Relaxed structures: I-42d CuInTe2(001) on P-3m1 SrMg2N2(0001)

3 cells of CuInTe2(001) on 10 of SrMg2N2(0001), with [010] along [1-100]; the film is strained by +0.5% and −3.3% in the plane and +2.0% along its normal. The learned potential PET-MAD placed the film on the substrate, for up to three pairs of terminations. DFT then relaxed up to 6 Å on each side of the interface, with the rest of the substrate held and the rest of the film rigid, and the same atoms of each slab alone.

The interface (24 Cu, 24 In, 60 Mg, 60 N, 30 Sr and 48 Te atoms), relaxed in r2SCAN+rVV10:
246
Lattice="0 6.24 0 -18.0133 0 0 0 0 57.6" pbc="T T F"
Mg -16.213 1.041 6.537
Mg -12.61 1.041 6.537
Mg -9.007 1.041 6.537
Mg -5.405 1.041 6.537
Mg -1.802 1.041 6.537
Mg -14.411 4.161 6.537
Mg -10.809 4.161 6.537
Mg -7.206 4.161 6.537
Mg -3.603 4.161 6.537
Mg -0.001 4.161 6.537
N -14.411 2.079 7.121
N -10.808 2.079 7.121
N -7.206 2.079 7.121
N -3.603 2.079 7.121
N 0 2.079 7.121
N -16.212 5.199 7.121
N -12.61 5.199 7.121
N -9.007 5.199 7.121
N -5.404 5.199 7.121
N -1.802 5.199 7.121
Sr -18.004 0.006 8.89
Sr -14.402 0.006 8.89
Sr -10.799 0.006 8.89
Sr -7.196 0.006 8.89
Sr -3.594 0.006 8.89
Sr -16.203 3.126 8.89
Sr -12.6 3.126 8.89
Sr -8.998 3.126 8.89
Sr -5.395 3.126 8.89
Sr -1.792 3.126 8.89
N -16.21 1.04 10.681
N -12.607 1.04 10.681
N -9.005 1.04 10.681
N -5.402 1.04 10.681
N -1.799 1.04 10.681
N -18.011 4.16 10.681
N -14.409 4.16 10.681
N -10.806 4.16 10.681
N -7.203 4.16 10.681
N -3.601 4.16 10.681
Mg -14.411 2.08 11.231
Mg -10.808 2.08 11.231
Mg -7.205 2.08 11.231
Mg -3.603 2.08 11.231
Mg 0 2.08 11.231
Mg -16.212 5.2 11.231
Mg -12.609 5.2 11.231
Mg -9.007 5.2 11.231
Mg -5.404 5.2 11.231
Mg -1.801 5.2 11.231
Mg -16.212 1.04 12.885
Mg -12.609 1.04 12.885
Mg -9.007 1.04 12.885
Mg -5.404 1.04 12.885
Mg -1.801 1.04 12.885
Mg -14.411 4.16 12.885
Mg -10.808 4.16 12.885
Mg -7.205 4.16 12.885
Mg -3.603 4.16 12.885
Mg 0 4.16 12.885
N -14.411 2.08 13.446
N -10.808 2.08 13.446
N -7.205 2.08 13.446
N -3.603 2.08 13.446
N 0 2.08 13.446
N -16.212 5.2 13.446
N -12.609 5.2 13.446
N -9.007 5.2 13.446
N -5.404 5.2 13.446
N -1.801 5.2 13.446
Sr -14.411 0 15.225
Sr -10.808 0 15.225
Sr -7.205 0 15.225
Sr -3.603 0 15.225
Sr 0 0 15.225
Sr -16.212 3.12 15.225
Sr -12.609 3.12 15.225
Sr -9.007 3.12 15.225
Sr -5.404 3.12 15.225
Sr -1.801 3.12 15.225
N -16.212 1.04 17.004
N -12.609 1.04 17.004
N -9.007 1.04 17.004
N -5.404 1.04 17.004
N -1.801 1.04 17.004
N -14.411 4.16 17.004
N -10.808 4.16 17.004
N -7.205 4.16 17.004
N -3.603 4.16 17.004
N 0 4.16 17.004
Mg -14.411 2.08 17.565
Mg -10.808 2.08 17.565
Mg -7.205 2.08 17.565
Mg -3.603 2.08 17.565
Mg 0 2.08 17.565
Mg -16.212 5.2 17.565
Mg -12.609 5.2 17.565
Mg -9.007 5.2 17.565
Mg -5.404 5.2 17.565
Mg -1.801 5.2 17.565
Mg -16.198 1.036 19.233
Mg -9.005 1.048 19.208
Mg -5.403 1.046 19.218
Mg -1.805 1.042 19.224
Mg -12.613 1.058 19.242
Mg -14.403 4.148 19.238
Mg -3.6 4.149 19.216
Mg 0 4.146 19.23
Mg -10.825 4.163 19.234
Mg -7.199 4.165 19.217
N -14.414 2.073 19.817
N -10.81 2.091 19.776
N -7.195 2.089 19.767
N -3.602 2.075 19.791
N 0.001 2.074 19.788
N -16.203 5.19 19.793
N -12.623 5.207 19.797
N -9.005 5.211 19.755
N -5.389 5.198 19.774
N -1.807 5.192 19.778
Sr -7.215 0.025 21.524
Sr -10.77 0.05 21.533
Sr -9.005 3.149 21.526
Sr -18.009 6.232 21.504
Sr -3.617 6.223 21.529
Sr -16.225 3.084 21.593
Sr -5.416 3.118 21.586
Sr -1.8 3.097 21.598
Sr -14.381 6.206 21.589
Sr -12.594 3.15 21.692
N -5.425 1.041 23.244
N -1.818 1.013 23.217
N -8.983 1.056 23.219
N -0.035 4.124 23.249
N -10.762 4.235 23.194
N -7.176 4.189 23.188
N -16.245 0.956 23.271
N -12.561 1.097 23.359
N -14.622 4.02 23.428
N -3.589 4.163 23.434
Mg -0.01 2.042 23.947
Mg -7.238 2.115 23.917
Mg -8.943 5.237 23.915
Mg -1.633 5.288 23.939
Mg -14.479 1.817 24.018
Mg -3.629 1.821 23.978
Mg -10.669 2.187 24.007
Mg -16.408 5.204 23.972
Mg -5.587 5.314 23.998
Mg -12.115 5.476 24.146
Te -14.15 4.146 25.54
Te -3.492 4.1 25.624
Te -8.974 3.371 26.174
In -0.942 1.836 26.726
In -12.129 1.038 26.956
In -6.592 1.515 27.035
Cu -4.784 5.782 27.116
Cu -15.852 5.096 27.204
Cu -10.132 5.224 27.529
Te -14.869 0.87 28.42
Te -3.034 0.833 28.52
Te -11.848 3.706 28.538
Te -17.665 3.851 28.467
Te -5.666 3.85 28.597
Te -8.931 0.833 28.7
Cu -16.365 2.277 30.067
In -13.448 5.413 30.119
In -1.379 5.386 30.074
Cu -10.44 2.34 30.153
Cu -4.352 2.299 30.15
In -7.365 5.333 30.181
Te -17.852 0.893 31.716
Te -11.848 0.893 31.716
Te -5.843 0.893 31.716
Te -14.862 3.602 31.716
Te -8.858 3.602 31.716
Te -2.853 3.602 31.716
Cu -13.353 2.247 33.291
Cu -7.349 2.247 33.291
Cu -1.344 2.247 33.291
In -16.358 5.367 33.306
In -10.353 5.367 33.306
In -4.349 5.367 33.306
Te -14.639 0.696 34.877
Te -8.635 0.696 34.877
Te -2.63 0.696 34.877
Te -12.069 3.802 34.88
Te -6.064 3.802 34.88
Te -0.06 3.802 34.88
In -16.356 2.248 36.465
In -10.352 2.248 36.465
In -4.347 2.248 36.465
Cu -13.355 5.371 36.456
Cu -7.351 5.371 36.456
Cu -1.346 5.371 36.456
Te -17.864 0.482 38.042
Te -11.86 0.482 38.042
Te -5.856 0.482 38.042
Te -14.85 4.013 38.042
Te -8.845 4.013 38.042
Te -2.841 4.013 38.042
In -13.356 2.247 39.632
In -7.351 2.247 39.632
In -1.347 2.247 39.632
Cu -16.355 5.367 39.617
Cu -10.351 5.367 39.617
Cu -4.346 5.367 39.617
Te -15.071 0.682 41.206
Te -9.066 0.682 41.206
Te -3.062 0.682 41.206
Te -17.641 3.816 41.203
Te -11.637 3.816 41.203
Te -5.633 3.816 41.203
Cu -16.357 2.251 42.782
Cu -10.353 2.251 42.782
Cu -4.348 2.251 42.782
In -13.354 5.368 42.792
In -7.349 5.368 42.792
In -1.345 5.368 42.792
Te -17.852 0.893 44.368
Te -11.848 0.893 44.368
Te -5.843 0.893 44.368
Te -14.862 3.602 44.369
Te -8.858 3.602 44.369
Te -2.853 3.602 44.369
In -16.332 5.355 45.943
In -10.328 5.355 45.943
In -4.324 5.355 45.943
Cu -13.343 2.287 45.958
Cu -7.338 2.287 45.958
Cu -1.334 2.287 45.958
Te -14.653 0.723 47.526
Te -8.649 0.723 47.526
Te -2.644 0.723 47.526
Te -12.097 3.891 47.565
Te -6.093 3.891 47.565
Te -0.088 3.891 47.565
In -16.846 1.78 48.924
In -10.841 1.78 48.924
In -4.837 1.78 48.924
Cu -12.849 5.885 49.016
Cu -6.844 5.885 49.016
Cu -0.84 5.885 49.016
Te -17.934 0.675 51.069
Te -11.929 0.675 51.069
Te -5.925 0.675 51.069

The strained slab of I-42d CuInTe2(001) alone (24 Cu, 24 In and 48 Te atoms), relaxed in r2SCAN+rVV10:
96
Lattice="0 6.24 0 -18.0133 0 0 0 0 40.32" pbc="T T F"
Te -15.058 3.752 7.152
Te -9.054 3.752 7.152
Te -3.05 3.752 7.152
In -13.808 2.711 9.228
In -7.803 2.711 9.228
In -1.799 2.711 9.228
Cu -15.835 4.887 9.212
Cu -9.831 4.887 9.212
Cu -3.826 4.887 9.212
Te -15.061 0.611 10.646
Te -9.057 0.611 10.646
Te -3.052 0.611 10.646
Te -17.646 3.772 10.67
Te -11.642 3.772 10.67
Te -5.637 3.772 10.67
Cu -16.347 2.196 12.233
Cu -10.343 2.196 12.233
Cu -4.338 2.196 12.233
In -13.323 5.355 12.267
In -7.318 5.355 12.267
In -1.314 5.355 12.267
Te -17.85 0.882 13.829
Te -11.845 0.882 13.829
Te -5.841 0.882 13.829
Te -14.86 3.59 13.83
Te -8.855 3.59 13.83
Te -2.851 3.59 13.83
Cu -13.351 2.235 15.405
Cu -7.346 2.235 15.405
Cu -1.342 2.235 15.405
In -16.356 5.355 15.419
In -10.351 5.355 15.419
In -4.347 5.355 15.419
Te -14.637 0.684 16.991
Te -8.632 0.684 16.991
Te -2.628 0.684 16.991
Te -12.066 3.791 16.994
Te -6.062 3.791 16.994
Te -0.057 3.791 16.994
In -16.354 2.236 18.579
In -10.349 2.236 18.579
In -4.345 2.236 18.579
Cu -13.353 5.359 18.569
Cu -7.348 5.359 18.569
Cu -1.344 5.359 18.569
Te -17.862 0.47 20.156
Te -11.858 0.47 20.156
Te -5.853 0.47 20.156
Te -14.847 4.002 20.156
Te -8.843 4.002 20.156
Te -2.839 4.002 20.156
In -13.353 2.235 21.746
In -7.349 2.235 21.746
In -1.344 2.235 21.746
Cu -16.353 5.355 21.731
Cu -10.349 5.355 21.731
Cu -4.344 5.355 21.731
Te -15.069 0.671 23.32
Te -9.064 0.671 23.32
Te -3.06 0.671 23.32
Te -17.639 3.804 23.317
Te -11.635 3.804 23.317
Te -5.63 3.804 23.317
Cu -16.355 2.239 24.896
Cu -10.351 2.239 24.896
Cu -4.346 2.239 24.896
In -13.351 5.356 24.905
In -7.347 5.356 24.905
In -1.343 5.356 24.905
Te -17.85 0.882 26.482
Te -11.845 0.882 26.482
Te -5.841 0.882 26.482
Te -14.86 3.59 26.482
Te -8.855 3.59 26.482
Te -2.851 3.59 26.482
Cu -13.341 2.275 28.071
Cu -7.336 2.275 28.071
Cu -1.332 2.275 28.071
In -16.33 5.344 28.056
In -10.326 5.344 28.056
In -4.321 5.344 28.056
Te -14.651 0.711 29.64
Te -8.646 0.711 29.64
Te -2.642 0.711 29.64
Te -12.095 3.879 29.679
Te -6.091 3.879 29.679
Te -0.086 3.879 29.679
In -16.843 1.768 31.038
In -10.839 1.768 31.038
In -4.835 1.768 31.038
Cu -12.846 5.873 31.13
Cu -6.842 5.873 31.13
Cu -0.838 5.873 31.13
Te -17.931 0.663 33.182
Te -11.927 0.663 33.182
Te -5.923 0.663 33.182
